Relaxed surfaces of MnB (Pnma)

Miller indices refer to the conventional cell with roughly a = 5.6 Å, b = 3.0 Å, c = 4.1 Å. A slab's termination, or an adsorbate's site, needn't be the most stable one. Unless it was free, the lattice is the bulk crystal's, which may come from another functional.

A (210) slab (20 B and 20 Mn atoms, net moment 39.1 μB), relaxed in RPBE:
40
Lattice="4.1413 0 0 0 8.1314 0 0 0 23.1226" pbc="T T F"
B 3.622 3.611 7.214
B 2.59 7.676 7.214
Mn 2.572 1.685 7.321
Mn 3.64 5.75 7.321
B 0.474 2.242 7.725
B 1.597 6.308 7.725
Mn 0.502 0.054 7.785
Mn 1.569 4.12 7.785
B 3.678 1.427 9.161
B 2.534 5.493 9.161
Mn 3.643 3.599 9.35
Mn 2.569 7.665 9.35
Mn 1.558 1.956 9.733
Mn 0.513 6.022 9.733
B 0.475 0.067 9.91
B 1.596 4.132 9.91
B 2.547 3.285 11.199
B 3.665 7.35 11.199
Mn 3.63 1.402 11.354
Mn 2.582 5.468 11.354
Mn 0.511 3.815 11.769
Mn 1.559 7.881 11.769
B 1.594 1.933 11.923
B 0.477 5.999 11.923
B 2.545 1.085 13.213
B 3.667 5.151 13.213
Mn 2.584 3.261 13.39
Mn 3.628 7.327 13.39
Mn 0.498 1.618 13.773
Mn 1.573 5.684 13.773
B 0.464 3.79 13.962
B 1.607 7.856 13.962
Mn 2.572 1.098 15.338
Mn 3.64 5.164 15.338
B 3.667 2.976 15.398
B 2.545 7.041 15.398
Mn 1.569 3.533 15.801
Mn 0.501 7.598 15.801
B 0.519 1.607 15.909
B 1.552 5.673 15.909

A (210) slab with H added as an adsorbate (40 B, 1 H and 40 Mn atoms, net moment 78.5 μB), relaxed in RPBE with the first 40 atoms held:
81
Lattice="-8.2826 0 0 -4.1413 -8.1314 0 0 0 23.1226" pbc="T T F"
B -8.802 -4.521 5.964
B -4.66 -4.521 5.964
B -5.693 -0.455 5.964
B -1.552 -0.455 5.964
Mn -9.852 -6.447 6.071
Mn -5.711 -6.447 6.071
Mn -8.784 -2.381 6.071
Mn -4.643 -2.381 6.071
Mn -11.922 -8.077 6.535
Mn -7.781 -8.077 6.535
B -7.809 -5.889 6.475
B -3.667 -5.889 6.475
Mn -6.714 -4.012 6.535
Mn -2.572 -4.012 6.535
B -6.686 -1.824 6.475
B -2.545 -1.824 6.475
B -8.746 -6.704 7.911
B -4.605 -6.704 7.911
B -5.748 -2.639 7.911
B -1.607 -2.639 7.911
Mn -8.781 -4.532 8.1
Mn -4.639 -4.532 8.1
Mn -5.714 -0.466 8.1
Mn -1.573 -0.466 8.1
Mn -10.866 -6.175 8.483
Mn -6.725 -6.175 8.483
Mn -7.77 -2.109 8.483
Mn -3.628 -2.109 8.483
B -11.949 -8.065 8.66
B -7.808 -8.065 8.66
B -6.687 -3.999 8.66
B -2.545 -3.999 8.66
B -9.877 -4.847 9.949
B -5.735 -4.847 9.949
B -4.618 -0.781 9.949
B -0.477 -0.781 9.949
Mn -8.794 -6.729 10.104
Mn -4.652 -6.729 10.104
Mn -5.701 -2.663 10.104
Mn -1.559 -2.663 10.104
Mn -7.771 -4.316 10.517
Mn -3.629 -4.314 10.521
Mn -6.723 -0.25 10.519
Mn -2.583 -0.254 10.52
B -10.83 -6.199 10.672
B -6.688 -6.199 10.672
B -7.806 -2.133 10.674
B -3.663 -2.133 10.676
B -9.881 -7.047 11.961
B -5.736 -7.045 11.958
B -8.757 -2.982 11.963
B -4.613 -2.979 11.966
Mn -9.84 -4.874 12.139
Mn -5.698 -4.869 12.137
Mn -4.656 -0.805 12.137
Mn -0.511 -0.802 12.138
Mn -7.782 -6.516 12.517
Mn -3.644 -6.509 12.518
Mn -6.712 -2.446 12.523
Mn -2.563 -2.45 12.544
B -7.817 -4.343 12.71
B -3.674 -4.337 12.719
B -6.677 -0.275 12.713
B -2.537 -0.273 12.713
Mn -9.852 -7.03 14.086
Mn -5.709 -7.024 14.083
B -8.747 -5.168 14.125
B -4.618 -5.151 14.148
Mn -8.764 -2.976 14.094
Mn -4.655 -2.971 14.094
B -5.741 -1.085 14.145
B -1.603 -1.067 14.118
Mn -3.648 -0.513 14.548
Mn -6.71 -4.601 14.56
Mn -2.575 -4.612 14.572
Mn -7.787 -0.524 14.562
B -7.76 -6.524 14.66
B -3.625 -6.52 14.655
B -6.734 -2.455 14.66
B -2.592 -2.419 14.705
H -1.834 -3.163 15.498

A (210) slab with S added as an adsorbate (40 B, 40 Mn and 1 S atoms, net moment 78 μB), relaxed in RPBE with the first 40 atoms held:
81
Lattice="-8.2826 0 0 -4.1413 -8.1314 0 0 0 23.1226" pbc="T T F"
B -8.802 -4.521 5.964
B -4.66 -4.521 5.964
B -5.693 -0.455 5.964
B -1.552 -0.455 5.964
Mn -9.852 -6.447 6.071
Mn -5.711 -6.447 6.071
Mn -8.784 -2.381 6.071
Mn -4.643 -2.381 6.071
Mn -11.922 -8.077 6.535
Mn -7.781 -8.077 6.535
B -7.809 -5.889 6.475
B -3.667 -5.889 6.475
Mn -6.714 -4.012 6.535
Mn -2.572 -4.012 6.535
B -6.686 -1.824 6.475
B -2.545 -1.824 6.475
B -8.746 -6.704 7.911
B -4.605 -6.704 7.911
B -5.748 -2.639 7.911
B -1.607 -2.639 7.911
Mn -8.781 -4.532 8.1
Mn -4.639 -4.532 8.1
Mn -5.714 -0.466 8.1
Mn -1.573 -0.466 8.1
Mn -10.866 -6.175 8.483
Mn -6.725 -6.175 8.483
Mn -7.77 -2.109 8.483
Mn -3.628 -2.109 8.483
B -11.949 -8.065 8.66
B -7.808 -8.065 8.66
B -6.687 -3.999 8.66
B -2.545 -3.999 8.66
B -9.877 -4.847 9.949
B -5.735 -4.847 9.949
B -4.618 -0.781 9.949
B -0.477 -0.781 9.949
Mn -8.794 -6.729 10.104
Mn -4.652 -6.729 10.104
Mn -5.701 -2.663 10.104
Mn -1.559 -2.663 10.104
Mn -7.773 -4.314 10.522
Mn -3.629 -4.313 10.521
Mn -6.723 -0.25 10.518
Mn -2.582 -0.253 10.517
B -10.83 -6.199 10.672
B -6.688 -6.198 10.669
B -7.809 -2.133 10.678
B -3.658 -2.134 10.68
B -9.881 -7.05 11.956
B -5.732 -7.042 11.954
B -8.756 -2.978 11.982
B -4.615 -2.979 11.967
Mn -9.835 -4.873 12.136
Mn -5.702 -4.868 12.134
Mn -4.659 -0.808 12.133
Mn -0.51 -0.796 12.134
Mn -7.778 -6.521 12.503
Mn -3.639 -6.5 12.523
Mn -6.712 -2.447 12.524
Mn -2.562 -2.456 12.562
B -7.821 -4.334 12.72
B -3.678 -4.334 12.712
B -6.68 -0.275 12.711
B -2.536 -0.273 12.702
Mn -9.856 -7.041 14.079
Mn -5.711 -7.026 14.079
B -8.736 -5.198 14.079
B -4.62 -5.163 14.133
Mn -4.667 -2.973 14.101
B -5.748 -1.09 14.139
B -1.604 -1.053 14.085
Mn -8.77 -2.998 14.157
Mn -2.579 -4.68 14.539
Mn -3.654 -0.5 14.522
Mn -6.708 -4.613 14.568
Mn -7.792 -0.535 14.559
B -7.763 -6.53 14.654
B -3.632 -6.531 14.661
B -6.738 -2.46 14.657
B -2.609 -2.36 14.791
S -1.759 -3.31 16.131

A (210) slab with S added as an adsorbate (40 B, 40 Mn and 1 S atoms, net moment 78.5 μB), relaxed in RPBE with the first 40 atoms held:
81
Lattice="-8.2826 0 0 -4.1413 -8.1314 0 0 0 23.1226" pbc="T T F"
B -8.802 -4.521 5.964
B -4.66 -4.521 5.964
B -5.693 -0.455 5.964
B -1.552 -0.455 5.964
Mn -9.852 -6.447 6.071
Mn -5.711 -6.447 6.071
Mn -8.784 -2.381 6.071
Mn -4.643 -2.381 6.071
Mn -11.922 -8.077 6.535
Mn -7.781 -8.077 6.535
B -7.809 -5.889 6.475
B -3.667 -5.889 6.475
Mn -6.714 -4.012 6.535
Mn -2.572 -4.012 6.535
B -6.686 -1.824 6.475
B -2.545 -1.824 6.475
B -8.746 -6.704 7.911
B -4.605 -6.704 7.911
B -5.748 -2.639 7.911
B -1.607 -2.639 7.911
Mn -8.781 -4.532 8.1
Mn -4.639 -4.532 8.1
Mn -5.714 -0.466 8.1
Mn -1.573 -0.466 8.1
Mn -10.866 -6.175 8.483
Mn -6.725 -6.175 8.483
Mn -7.77 -2.109 8.483
Mn -3.628 -2.109 8.483
B -11.949 -8.065 8.66
B -7.808 -8.065 8.66
B -6.687 -3.999 8.66
B -2.545 -3.999 8.66
B -9.877 -4.847 9.949
B -5.735 -4.847 9.949
B -4.618 -0.781 9.949
B -0.477 -0.781 9.949
Mn -8.794 -6.729 10.104
Mn -4.652 -6.729 10.104
Mn -5.701 -2.663 10.104
Mn -1.559 -2.663 10.104
Mn -7.77 -4.311 10.523
Mn -3.631 -4.319 10.517
Mn -6.722 -0.254 10.52
Mn -2.582 -0.249 10.517
B -10.83 -6.201 10.67
B -6.687 -6.196 10.674
B -7.805 -2.131 10.688
B -3.665 -2.135 10.669
B -9.882 -7.047 11.959
B -5.736 -7.048 11.96
B -8.76 -2.979 11.979
B -4.614 -2.986 11.954
Mn -9.842 -4.872 12.134
Mn -4.65 -0.803 12.135
Mn -0.513 -0.8 12.142
Mn -5.703 -4.873 12.156
Mn -7.781 -6.513 12.518
Mn -3.643 -6.513 12.511
Mn -2.569 -2.448 12.511
Mn -6.71 -2.452 12.562
B -7.826 -4.329 12.723
B -3.668 -4.35 12.7
B -6.681 -0.276 12.712
B -2.537 -0.274 12.706
Mn -9.856 -7.036 14.087
Mn -5.715 -7.029 14.091
B -8.767 -5.202 14.089
B -4.619 -5.16 14.137
Mn -4.6 -2.979 14.067
B -5.705 -1.054 14.117
B -1.612 -1.091 14.116
Mn -8.826 -2.988 14.158
Mn -6.732 -4.612 14.558
Mn -2.578 -4.613 14.567
Mn -7.79 -0.528 14.568
Mn -3.632 -0.532 14.556
B -7.769 -6.538 14.66
B -3.628 -6.529 14.651
B -2.599 -2.459 14.653
B -6.57 -2.404 14.746
S -7.583 -3.083 16.122
